Crystal record: NaOsOCl4 (C2/m)

The starting structure is a guess, made by putting other elements into another crystal's structure, and relaxing or resizing it with learned potentials.

The geometry is from rev-vdW-DF2 (VASP, 520 eV cutoff) under symmetry constraints. Single-point runs followed with the hybrid HSE06+D3(BJ) (VASP). Values from r2SCAN+D3(BJ) (VASP) follow a separate relaxation.

Computing times, on virtual CPUs of a shared Intel Xeon server
Method | k-points | One run
rev-vdW-DF2 (VASP) | 10×10×5 | 2.8 min on 12 CPUs
r2SCAN+D3(BJ) (VASP) | 10×10×5 | 3.9 min on 16 CPUs
v2-sregTM (VASP) | 10×10×5 | 5.2 min on 8 CPUs
HSE06+D3(BJ) (VASP) | 6×6×3 | 45 min on 16 CPUs
One run is the wall time to compute the 7-atom cell from scratch, at fixed geometry with those k-points, plus any analysis of its bands, orbitals and charges, which differs between methods.

The density of states is a broadened average over interpolated bands, and can be 20% or more from the value at the Fermi level itself. The spins were started parallel, and another order may lie lower.

data_NaOsOCl4
_symmetry_space_group_name_H-M 'C2/m'
_symmetry_Int_Tables_number 12
_cell_length_a 12.086
_cell_length_b 3.697
_cell_length_c 6.814
_cell_angle_alpha 90
_cell_angle_beta 106.89
_cell_angle_gamma 90
loop_
_atom_site_label
_atom_site_fract_x
_atom_site_fract_y
_atom_site_fract_z
O1 0 0 0.5
Na1 0 0 0
Cl1 0.3571 0 0.1791
Cl2 0.6392 0 0.3193
Os1 0 0.5 0.5

Property | Method and value
Formation energy (eV/atom) | rev-vdW-DF2 gives −1.092, r2SCAN+D3(BJ) gives −1.155
Spin moment per atom (μB) | rev-vdW-DF2 gives 0.09, HSE06+D3(BJ) gives 0.14, r2SCAN+D3(BJ) gives 0.14
Volume per atom (Å³) | rev-vdW-DF2 gives 20.81, r2SCAN+D3(BJ) gives 20.69
Density of states at E_F (states/eV per atom) | rev-vdW-DF2 gives 0.68, r2SCAN+D3(BJ) gives 0.49

It has no band gap in rev-vdW-DF2, and the states at the Fermi level are mainly Os d and Cl p. With 13×13×7 k-points in place of 10×10×5, rev-vdW-DF2 converged to another spin state. r2SCAN-L in the program VASP has no result, as it failed a test of convergence.